Relaxed structures from a DFT study of these cases:
- bulk wurtzite AlN; stress-free
- bulk CsCl-type NiAl; stress-free
- a shorted capacitor of wurtzite AlN (0001) between NiAl(110) electrodes; 8 cation planes thick, CsCl-type NiAl strained to fit the film, abrupt single-domain model

They can include metastable forms, forms that only their symmetry keeps from distorting, and reference structures, such as a clean host or a free molecule. Many lattices were held, and may come from another functional. Learned potentials proposed many of the starting structures, and made any amorphous part.

A periodic stack of film and electrode (60 Al, 40 N and 20 Ni atoms), relaxed in r2SCAN+rVV10 with its third lattice vector free:
120
Lattice="0 5.3705 0 -7.7517 2.6853 0 1.5597 0.9307 30.939" pbc="T T T"
Al -0.026 5.362 0.045
Al -3.061 5.361 0.052
N -4.665 2.678 1.856
N -1.543 2.678 1.851
N -6.175 5.364 1.858
N -3.091 5.372 1.921
N 0.003 5.373 1.917
Al -1.544 0.904 2.49
Al -6.192 3.582 2.479
Al -3.098 3.564 2.457
Al 0.01 3.566 2.456
Al -4.649 6.268 2.48
N -1.546 0.895 4.375
N -6.194 3.58 4.368
N -3.097 3.57 4.355
N 0.005 3.571 4.355
N -4.65 6.265 4.368
Al -4.645 2.683 4.962
Al -1.546 2.683 4.96
Al -6.199 5.368 4.962
Al -3.098 5.364 4.953
Al 0.005 5.364 4.953
N -3.098 5.364 6.845
N 0.004 5.364 6.846
N -4.648 2.681 6.851
N -1.547 2.682 6.85
N -6.199 5.366 6.851
Al -1.547 0.889 7.439
Al -6.199 3.575 7.443
Al -3.098 3.577 7.444
Al 0.003 3.576 7.444
Al -4.647 6.261 7.442
N -6.2 3.576 9.334
N -3.098 3.577 9.333
N 0.003 3.577 9.334
N -4.647 6.262 9.332
N -1.548 6.261 9.332
Al -4.648 2.682 9.927
Al -1.548 2.682 9.925
Al -6.198 5.367 9.925
Al -3.098 5.367 9.929
Al 0.001 5.367 9.93
N -4.648 2.683 11.82
N -1.549 2.684 11.815
N -6.197 5.37 11.816
N -3.098 5.368 11.821
N 0.002 5.369 11.824
Al -6.197 3.582 12.413
Al -3.097 3.577 12.416
Al 0.003 3.573 12.411
Al -4.649 6.263 12.416
Al -1.55 6.268 12.414
N -6.197 3.585 14.306
N -3.099 3.578 14.311
N 0.003 3.568 14.303
N -4.647 6.263 14.311
N -1.55 6.271 14.307
Al -4.651 2.683 14.903
Al -1.55 2.69 14.919
Al -6.196 5.374 14.917
Al -3.095 5.368 14.903
Al 0.002 5.362 14.872
N 0.003 5.341 16.747
N -4.669 2.681 16.8
N -1.56 2.694 16.825
N -6.181 5.378 16.822
N -3.074 5.365 16.799
Al -6.235 3.574 17.381
Al -4.609 6.266 17.447
Al -1.509 6.26 17.382
Al -3.133 3.58 17.452
Al 0.007 3.577 17.485
Ni 0.03 6.241 19.567
Al -1.9 2.207 19.929
Ni -3.821 3.564 19.875
Ni 0.028 3.562 19.937
Al -5.793 4.891 19.929
Ni -3.871 6.248 19.864
Al -1.9 4.909 19.967
Al -5.791 7.593 19.953
Al 0.031 2.176 21.897
Al -3.846 4.899 21.943
Al 0.03 4.927 21.909
Al -3.846 7.581 21.94
Ni -1.878 3.547 22.087
Ni -5.75 3.553 22.109
Ni -5.813 6.236 22.085
Ni -1.939 6.239 22.116
Ni -3.813 3.553 24.002
Ni 0.036 3.558 24.001
Ni -3.868 6.242 24.013
Ni 0.036 6.233 23.958
Al -1.905 2.199 24.187
Al -5.776 4.883 24.184
Al -1.898 4.906 24.206
Al -5.785 7.593 24.207
Al 0.037 2.184 26.035
Al -3.831 4.906 26.096
Al -3.847 7.594 26.095
Al 0.037 4.922 26.159
Ni -1.902 3.543 26.335
Ni -5.772 6.227 26.33
Ni -5.791 3.564 26.442
Ni -1.888 6.248 26.439
Ni 0.036 3.449 27.986
Ni -3.845 3.585 28.072
Ni -3.833 6.278 28.077
Ni 0.037 6.416 28.271
Al -2.001 2.212 28.525
Al -1.8 4.843 28.482
Al -5.673 4.895 28.52
Al -5.884 7.529 28.482
N 0.014 1.794 30.343
N -4.718 4.515 30.294
N -2.997 7.198 30.293
N -1.576 4.532 30.395
N -6.137 7.216 30.395
Al -3.137 3.627 30.888
Al 0.019 3.616 30.867
Al -4.578 6.312 30.892
